Relaxed structures: Fd-3m C(111) on Pnma SrH2(001)

9 cells of C(111) on 2 of SrH2(001), with [10-1] along [1-10]; the film is strained by +1.5% and −3.4% in the plane and +0.2% along its normal. The learned potential PET-MAD placed the film on the substrate, for up to three pairs of terminations. DFT then relaxed up to 6 Å on each side of the interface, with the rest of the substrate held and the rest of the film rigid, and the same atoms of each slab alone.

The interface (C126H49Sr20), relaxed in r2SCAN+rVV10:
195
Lattice="3.8313 6.319 0 -3.8313 6.319 0 0 0 46.08" pbc="T T F"
H -2.866 6.107 6.635
H 0.965 6.107 6.635
Sr -0.955 4.748 7.029
Sr 2.876 4.748 7.029
H -0.958 2.343 7.085
H -0.958 8.662 7.085
H 0.958 4.014 8.268
H 0.957 10.333 8.268
Sr 0.959 1.609 8.423
Sr 0.959 7.928 8.423
H -0.961 6.146 9.05
H 2.87 6.146 9.05
H -0.96 3.001 10.053
H -0.96 9.32 10.053
Sr -2.873 4.798 10.525
Sr 0.958 4.798 10.525
H -2.873 7.244 10.798
H 0.958 7.244 10.798
H -0.958 5.398 11.823
H 2.873 5.398 11.823
Sr -0.958 7.832 12.125
Sr 2.873 7.832 12.125
H 0.958 3.328 12.603
H 0.958 9.647 12.603
H -2.873 6.488 13.65
H 0.958 6.488 13.65
Sr -0.958 4.673 14.128
Sr -0.958 10.992 14.128
H -0.958 2.239 14.43
H -0.958 8.558 14.43
H 0.958 4.08 15.466
H 0.958 10.399 15.466
Sr 0.958 1.646 15.768
Sr 0.958 7.965 15.768
H -0.958 6.15 16.246
H 2.873 6.15 16.246
H -0.958 2.991 17.293
H -0.958 9.31 17.293
Sr -2.873 4.806 17.771
Sr 0.958 4.806 17.771
H -2.873 7.24 18.073
H 0.958 7.24 18.073
H -0.949 5.389 19.121
H 2.86 5.397 19.113
Sr -0.967 7.821 19.417
Sr 2.88 7.827 19.411
H 0.95 9.639 19.846
H 0.955 3.362 19.933
H -2.881 6.412 20.878
H 0.944 6.349 21.099
Sr -0.998 4.646 21.417
Sr -0.942 10.966 21.398
H -0.928 2.252 21.672
H -1.02 8.577 21.677
H 0.938 10.434 22.545
Sr 0.939 1.6 23.081
Sr 0.94 8.102 23.107
H -1.671 4.875 24.148
H 0.907 4.865 24.11
H -0.347 11.195 24.138
C -0.372 2.783 25.18
C -1.646 4.878 25.249
C 0.906 4.883 25.226
C -0.377 6.974 25.202
C 2.192 6.976 25.207
C -1.649 9.105 25.189
C -0.371 11.195 25.24
C -2.926 6.965 25.34
C 0.905 9.096 25.398
C 0.904 2.077 25.643
C -0.38 8.389 25.61
C 2.191 8.39 25.612
C -0.367 4.173 25.693
C 2.181 4.177 25.697
C -1.641 6.301 25.703
C 0.908 6.305 25.675
C 3.454 6.297 25.7
C 0.906 10.502 25.735
C 0.906 2.09 27.273
C -0.368 4.194 27.261
C 2.183 4.191 27.265
C -1.64 6.294 27.284
C 0.911 6.296 27.264
C 3.456 6.297 27.279
C -0.366 8.407 27.293
C 2.177 8.403 27.291
C 0.91 10.522 27.296
C -0.37 1.39 27.766
C -1.645 3.495 27.778
C 0.906 3.499 27.773
C -2.926 5.61 27.793
C -0.363 5.604 27.782
C 2.184 5.603 27.782
C -1.649 7.708 27.765
C 0.905 7.708 27.766
C -0.368 9.818 27.779
C -0.369 1.395 29.327
C -1.646 3.501 29.327
C 0.908 3.501 29.327
C -2.923 5.607 29.327
C -0.369 5.607 29.327
C 2.185 5.607 29.327
C -1.646 7.714 29.327
C 0.908 7.714 29.327
C -0.369 9.82 29.327
C -0.369 2.803 29.842
C -1.646 4.909 29.842
C 0.908 4.909 29.842
C -2.923 7.015 29.842
C -0.369 7.015 29.842
C 2.185 7.015 29.842
C -1.646 9.121 29.842
C 0.908 9.121 29.842
C -0.369 11.228 29.842
C -0.369 2.799 31.385
C -1.646 4.905 31.385
C 0.908 4.905 31.385
C -2.923 7.011 31.385
C -0.369 7.011 31.385
C 2.185 7.011 31.385
C -1.646 9.118 31.385
C 0.908 9.118 31.385
C -0.369 11.224 31.385
C 0.908 2.1 31.901
C -0.369 4.207 31.901
C 2.185 4.207 31.901
C -1.646 6.313 31.901
C 0.908 6.313 31.901
C 3.462 6.313 31.901
C -0.369 8.419 31.901
C 2.185 8.419 31.901
C 0.908 10.526 31.901
C 0.908 2.097 33.444
C -0.369 4.203 33.444
C 2.185 4.203 33.444
C -1.646 6.309 33.444
C 0.908 6.309 33.444
C 3.462 6.309 33.444
C -0.369 8.416 33.444
C 2.185 8.416 33.444
C 0.908 10.522 33.444
C -0.369 1.398 33.96
C -1.646 3.505 33.96
C 0.908 3.505 33.96
C -2.923 5.611 33.96
C -0.369 5.611 33.96
C 2.185 5.611 33.96
C -1.646 7.717 33.96
C 0.908 7.717 33.96
C -0.369 9.824 33.96
C -0.369 1.405 35.497
C -1.647 3.512 35.497
C 0.908 3.512 35.497
C -2.924 5.618 35.497
C -0.369 5.618 35.497
C 2.185 5.618 35.497
C -1.647 7.724 35.497
C 0.908 7.724 35.497
C -0.37 9.831 35.497
C -0.37 2.816 36.011
C -1.647 4.923 36.011
C 0.907 4.923 36.011
C -2.924 7.029 36.011
C -0.37 7.029 36.011
C 2.184 7.029 36.011
C -1.647 9.135 36.011
C 0.907 9.135 36.011
C -0.37 11.242 36.011
C -0.37 2.822 37.553
C -1.647 4.928 37.553
C 0.907 4.928 37.553
C -2.924 7.034 37.553
C -0.37 7.034 37.553
C 2.184 7.034 37.553
C -1.647 9.141 37.553
C 0.907 9.141 37.553
C -0.37 11.247 37.553
C 0.907 2.128 38.039
C -0.37 4.235 38.039
C 2.184 4.235 38.039
C -1.647 6.341 38.039
C 0.907 6.341 38.039
C 3.461 6.341 38.039
C -0.37 8.447 38.039
C 2.184 8.447 38.039
C 0.907 10.554 38.039
H 0.908 2.133 39.139
H -0.369 4.239 39.139
H 2.186 4.239 39.139
H -1.646 6.346 39.139
H 0.908 6.346 39.139
H 3.463 6.346 39.139
H -0.369 8.452 39.139
H 2.185 8.452 39.139
H 0.908 10.558 39.139

The strained slab of Fd-3m C(111) alone (C126H9), relaxed in r2SCAN+rVV10:
135
Lattice="3.8313 6.319 0 -3.8313 6.319 0 0 0 28" pbc="T T F"
C -0.393 2.69 7.169
C -1.671 4.796 7.167
C 0.882 4.796 7.167
C -2.949 6.9 7.163
C -0.393 6.903 7.168
C 2.16 6.902 7.165
C -1.671 9.007 7.162
C 0.882 9.008 7.162
C -0.394 11.112 7.158
C 0.884 2 7.437
C -0.395 4.108 7.44
C 2.159 4.107 7.434
C -1.671 6.215 7.437
C 0.884 6.214 7.441
C 3.436 6.212 7.429
C -0.396 8.321 7.43
C 2.16 8.321 7.436
C 0.883 10.427 7.43
C 0.879 2.05 9.128
C -0.401 4.155 9.132
C 2.157 4.155 9.134
C -1.675 6.257 9.133
C 0.879 6.26 9.133
C 3.429 6.26 9.13
C -0.401 8.367 9.132
C 2.156 8.364 9.13
C 0.879 10.469 9.13
C -0.396 1.354 9.61
C -1.675 3.456 9.613
C 0.877 3.46 9.612
C -2.955 5.563 9.609
C -0.397 5.566 9.614
C 2.154 5.567 9.615
C -1.677 7.67 9.611
C 0.877 7.673 9.611
C -0.398 9.777 9.614
C -0.403 1.358 11.17
C -1.68 3.464 11.17
C 0.874 3.464 11.17
C -2.958 5.571 11.17
C -0.403 5.571 11.17
C 2.151 5.571 11.17
C -1.68 7.677 11.17
C 0.874 7.677 11.17
C -0.403 9.783 11.17
C -0.403 2.766 11.686
C -1.68 4.872 11.686
C 0.874 4.872 11.686
C -2.958 6.979 11.686
C -0.403 6.979 11.686
C 2.151 6.979 11.686
C -1.68 9.085 11.686
C 0.874 9.085 11.686
C -0.403 11.191 11.686
C -0.403 2.762 13.229
C -1.68 4.869 13.229
C 0.874 4.869 13.229
C -2.958 6.975 13.229
C -0.403 6.975 13.229
C 2.151 6.975 13.229
C -1.68 9.081 13.229
C 0.874 9.081 13.229
C -0.403 11.188 13.229
C 0.874 2.064 13.745
C -0.403 4.17 13.745
C 2.151 4.17 13.745
C -1.68 6.277 13.745
C 0.874 6.277 13.745
C 3.428 6.277 13.745
C -0.403 8.383 13.745
C 2.151 8.383 13.745
C 0.874 10.489 13.745
C 0.874 2.06 15.287
C -0.403 4.166 15.287
C 2.151 4.166 15.287
C -1.68 6.273 15.287
C 0.874 6.273 15.287
C 3.428 6.273 15.287
C -0.403 8.379 15.287
C 2.151 8.379 15.287
C 0.874 10.485 15.287
C -0.403 1.362 15.803
C -1.68 3.468 15.803
C 0.874 3.468 15.803
C -2.957 5.575 15.803
C -0.403 5.574 15.803
C 2.151 5.574 15.803
C -1.68 7.681 15.803
C 0.874 7.681 15.803
C -0.403 9.787 15.803
C -0.404 1.369 17.341
C -1.681 3.475 17.341
C 0.873 3.475 17.341
C -2.958 5.582 17.341
C -0.404 5.582 17.341
C 2.151 5.582 17.341
C -1.681 7.688 17.341
C 0.873 7.688 17.341
C -0.404 9.794 17.341
C -0.404 2.78 17.855
C -1.681 4.886 17.855
C 0.873 4.886 17.855
C -2.958 6.992 17.855
C -0.404 6.992 17.855
C 2.15 6.992 17.855
C -1.681 9.099 17.855
C 0.873 9.099 17.855
C -0.404 11.205 17.855
C -0.404 2.785 19.397
C -1.681 4.892 19.397
C 0.873 4.892 19.397
C -2.958 6.998 19.397
C -0.404 6.998 19.397
C 2.15 6.998 19.397
C -1.681 9.104 19.397
C 0.873 9.104 19.397
C -0.404 11.211 19.397
C 0.873 2.092 19.882
C -0.404 4.198 19.882
C 2.15 4.198 19.882
C -1.681 6.305 19.882
C 0.873 6.305 19.882
C 3.427 6.305 19.882
C -0.404 8.411 19.882
C 2.15 8.411 19.882
C 0.873 10.517 19.882
H 0.874 2.097 20.983
H -0.403 4.203 20.983
H 2.151 4.203 20.983
H -1.68 6.309 20.983
H 0.874 6.309 20.983
H 3.428 6.309 20.983
H -0.403 8.416 20.983
H 2.151 8.416 20.983
H 0.874 10.522 20.983
